Relaxed structures: C2/m TaAs2(20-1) on P21/m Ta2Se3(10-1)

6 cells of TaAs2(20-1) on 4 of Ta2Se3(10-1), with [010] along [101]; the film is strained by +0.4% and −3.0% in the plane and +0.7% along its normal. The learned potential PET-MAD placed the film on the substrate, for up to three pairs of terminations. DFT then relaxed up to 6 Å on each side of the interface, with the rest of the substrate held and the rest of the film rigid, and the same atoms of each slab alone.

The interface (72 As, 48 Se and 68 Ta atoms), relaxed in r2SCAN+rVV10:
188
Lattice="0 9.912 0 -13.6598 0 0 0 0 38.4" pbc="T T F"
Se -11.094 6.409 7.205
Se -7.679 6.409 7.205
Se -4.264 6.409 7.205
Se -0.85 6.409 7.205
Se -12.801 9.642 7.337
Se -9.386 9.642 7.337
Se -5.971 9.642 7.337
Se -2.556 9.642 7.337
Se -12.801 3.419 7.632
Se -9.386 3.419 7.632
Se -5.971 3.419 7.632
Se -2.556 3.419 7.632
Ta -11.093 1.585 8.153
Ta -7.678 1.585 8.153
Ta -4.263 1.585 8.153
Ta -0.848 1.585 8.153
Ta -11.097 8.292 8.92
Ta -7.682 8.292 8.92
Ta -4.267 8.292 8.92
Ta -0.852 8.292 8.92
Ta -12.804 5.808 9.031
Ta -9.389 5.808 9.031
Ta -5.974 5.808 9.031
Ta -2.559 5.808 9.031
Ta -12.802 2.616 10.17
Ta -9.387 2.616 10.17
Ta -5.973 2.616 10.17
Ta -2.558 2.616 10.17
Se -11.094 0.7 10.497
Se -7.679 0.7 10.497
Se -4.264 0.7 10.497
Se -0.849 0.7 10.497
Se -12.804 7.702 10.705
Se -9.389 7.702 10.705
Se -5.974 7.702 10.705
Se -2.559 7.702 10.705
Se -11.094 4.604 10.806
Se -7.679 4.604 10.806
Se -4.264 4.604 10.806
Se -0.849 4.604 10.806
Se -5.971 2.518 13.042
Se -12.77 2.54 13.051
Se -2.535 2.48 13.138
Se -9.391 2.495 13.154
Se -4.281 9.274 13.2
Se -7.673 9.245 13.274
Se -0.868 9.228 13.295
Se -11.074 9.285 13.267
Se -12.792 6.332 13.588
Se -9.382 6.309 13.58
Se -5.952 6.301 13.583
Se -2.569 6.266 13.575
Ta -7.676 4.432 13.878
Ta -4.27 4.399 13.902
Ta -0.823 4.429 13.89
Ta -11.09 4.455 13.928
Ta -0.592 1.293 14.839
Ta -11.288 1.323 14.897
Ta -7.482 1.294 14.857
Ta -4.454 1.26 14.869
Ta -2.697 8.535 15.015
Ta -5.92 8.599 15.029
Ta -12.752 8.646 15.05
Ta -9.408 8.593 15.054
Ta -6.016 5.387 16.007
Ta -2.52 5.366 16.001
Ta -12.821 5.519 16.046
Ta -9.372 5.516 16.036
Se -7.729 3.544 16.315
Se -0.764 3.533 16.326
Se -4.289 3.515 16.373
Se -11.109 3.623 16.384
Se -2.524 0.638 16.451
Se -9.354 0.667 16.523
Se -0.914 7.416 16.612
Se -4.271 7.275 16.695
Se -7.642 7.435 16.661
Se -12.815 0.527 16.793
Se -5.976 0.533 16.759
Se -11.094 7.471 16.792
As -6.166 4.718 19.036
As -2.43 4.696 19.022
As -13.014 6.02 19.037
As -9.256 6.058 19.026
As -2.462 1.326 19.216
As -9.201 2.861 19.171
As -2.371 7.957 19.24
As -9.25 9.513 19.21
As -13.045 2.872 19.322
As -6.209 1.346 19.437
As -6.236 7.933 19.406
As -13.054 9.486 19.441
Ta -11.132 7.804 19.891
Ta -4.306 2.998 19.985
Ta -11.127 4.517 20.041
Ta -4.293 6.282 20.026
Ta -11.119 1.284 20.079
Ta -4.285 9.533 20.083
Ta -8.287 4.562 21.03
Ta -1.457 6.226 21.026
Ta -8.327 1.258 21.11
Ta -1.492 2.981 21.059
Ta -8.345 7.839 21.06
Ta -1.486 9.562 21.129
As -6.339 2.949 21.647
As -6.344 6.205 21.646
As -13.152 7.856 21.606
As -13.191 1.341 21.675
As -13.165 4.589 21.662
As -6.368 9.489 21.672
As -3.454 1.317 21.933
As -3.441 4.617 21.913
As -10.286 6.2 21.895
As -10.295 9.492 21.919
As -10.252 2.918 21.96
As -3.421 7.889 21.96
As -8.58 1.269 23.807
As -1.754 2.938 23.794
As -8.58 4.582 23.787
As -1.746 6.231 23.79
As -8.584 7.876 23.794
As -1.744 9.541 23.814
As -12.506 1.278 24.02
As -5.676 2.93 24.02
As -12.506 4.582 24.02
As -5.676 6.234 24.02
As -12.506 7.886 24.02
As -5.676 9.538 24.02
Ta -3.712 1.274 24.636
Ta -10.542 2.926 24.636
Ta -3.712 4.578 24.636
Ta -10.542 6.23 24.636
Ta -3.712 7.882 24.636
Ta -10.542 9.534 24.636
Ta -0.888 1.279 25.742
Ta -7.718 2.931 25.742
Ta -0.888 4.583 25.742
Ta -7.718 6.235 25.742
Ta -0.888 7.887 25.742
Ta -7.718 9.539 25.742
As -5.755 1.266 26.353
As -12.585 2.919 26.353
As -5.755 4.571 26.353
As -12.585 6.223 26.353
As -5.755 7.875 26.353
As -12.585 9.527 26.353
As -9.687 1.282 26.586
As -2.857 2.934 26.586
As -9.687 4.586 26.586
As -2.857 6.238 26.586
As -9.687 7.89 26.586
As -2.857 9.542 26.586
As -1.158 1.277 28.427
As -7.988 2.929 28.427
As -1.158 4.581 28.427
As -7.988 6.233 28.427
As -1.158 7.885 28.427
As -7.988 9.537 28.427
As -5.081 1.276 28.696
As -11.911 2.928 28.696
As -5.081 4.58 28.696
As -11.911 6.231 28.696
As -5.081 7.884 28.696
As -11.911 9.536 28.696
Ta -9.955 1.276 29.308
Ta -3.125 2.928 29.308
Ta -9.955 4.58 29.308
Ta -3.125 6.232 29.308
Ta -9.955 7.884 29.308
Ta -3.125 9.536 29.308
Ta -7.135 1.279 30.336
Ta -0.305 2.931 30.336
Ta -7.135 4.583 30.336
Ta -0.305 6.235 30.336
Ta -7.135 7.887 30.336
Ta -0.305 9.539 30.336
As -12.052 1.281 31.03
As -5.222 2.933 31.03
As -12.052 4.585 31.03
As -5.222 6.237 31.03
As -12.052 7.889 31.03
As -5.222 9.541 31.03
As -2.187 1.277 31.271
As -9.017 2.929 31.271
As -2.187 4.581 31.271
As -9.017 6.233 31.271
As -2.187 7.885 31.271
As -9.017 9.537 31.271

The strained slab of C2/m TaAs2(20-1) alone (72 As and 36 Ta atoms), relaxed in r2SCAN+rVV10:
108
Lattice="0 9.912 0 -13.6598 0 0 0 0 25.6" pbc="T T F"
As -2.348 1.279 6.734
As -9.178 2.931 6.734
As -2.348 4.583 6.734
As -9.178 6.235 6.734
As -2.348 7.887 6.734
As -9.178 9.539 6.734
As -6.18 1.279 6.879
As -13.01 2.931 6.879
As -6.18 4.583 6.879
As -13.01 6.235 6.879
As -6.18 7.887 6.879
As -13.01 9.539 6.879
Ta -11.074 1.279 7.637
Ta -4.244 2.931 7.637
Ta -11.074 4.583 7.637
Ta -4.244 6.235 7.637
Ta -11.074 7.887 7.637
Ta -4.244 9.539 7.637
Ta -8.301 1.279 8.697
Ta -1.471 2.931 8.697
Ta -8.301 4.583 8.697
Ta -1.471 6.235 8.697
Ta -8.301 7.887 8.697
Ta -1.471 9.539 8.697
As -13.148 1.28 9.234
As -6.318 2.932 9.234
As -13.148 4.583 9.234
As -6.318 6.236 9.234
As -13.148 7.888 9.234
As -6.318 9.54 9.234
As -3.415 1.279 9.559
As -10.245 2.931 9.559
As -3.415 4.583 9.559
As -10.245 6.235 9.559
As -3.415 7.887 9.559
As -10.245 9.539 9.559
As -8.558 1.28 11.413
As -1.728 2.932 11.413
As -8.558 4.584 11.413
As -1.728 6.236 11.413
As -8.558 7.888 11.413
As -1.728 9.54 11.413
As -12.489 1.282 11.639
As -5.659 2.934 11.639
As -12.489 4.586 11.639
As -5.659 6.238 11.639
As -12.489 7.89 11.639
As -5.659 9.542 11.639
Ta -3.694 1.278 12.255
Ta -10.524 2.93 12.255
Ta -3.694 4.582 12.255
Ta -10.524 6.234 12.255
Ta -3.694 7.886 12.255
Ta -10.524 9.538 12.255
Ta -0.871 1.283 13.361
Ta -7.701 2.935 13.361
Ta -0.871 4.587 13.361
Ta -7.701 6.239 13.361
Ta -0.871 7.891 13.361
Ta -7.701 9.543 13.361
As -5.738 1.27 13.972
As -12.568 2.922 13.972
As -5.738 4.575 13.972
As -12.568 6.226 13.972
As -5.738 7.879 13.972
As -12.568 9.53 13.972
As -9.67 1.286 14.205
As -2.84 2.938 14.205
As -9.67 4.59 14.205
As -2.84 6.242 14.205
As -9.67 7.894 14.205
As -2.84 9.546 14.205
As -1.141 1.281 16.046
As -7.97 2.933 16.046
As -1.141 4.585 16.046
As -7.97 6.237 16.046
As -1.141 7.889 16.046
As -7.97 9.541 16.046
As -5.064 1.28 16.315
As -11.894 2.932 16.315
As -5.064 4.583 16.315
As -11.894 6.236 16.315
As -5.064 7.888 16.315
As -11.894 9.54 16.315
Ta -9.938 1.28 16.927
Ta -3.108 2.932 16.927
Ta -9.938 4.584 16.927
Ta -3.108 6.236 16.927
Ta -9.938 7.888 16.927
Ta -3.108 9.54 16.927
Ta -7.117 1.283 17.955
Ta -0.287 2.935 17.955
Ta -7.117 4.587 17.955
Ta -0.287 6.239 17.955
Ta -7.117 7.891 17.955
Ta -0.287 9.543 17.955
As -12.034 1.285 18.649
As -5.205 2.937 18.649
As -12.034 4.589 18.649
As -5.205 6.241 18.649
As -12.034 7.893 18.649
As -5.205 9.545 18.649
As -2.17 1.281 18.89
As -9 2.933 18.89
As -2.17 4.585 18.89
As -9 6.237 18.89
As -2.17 7.889 18.89
As -9 9.541 18.89
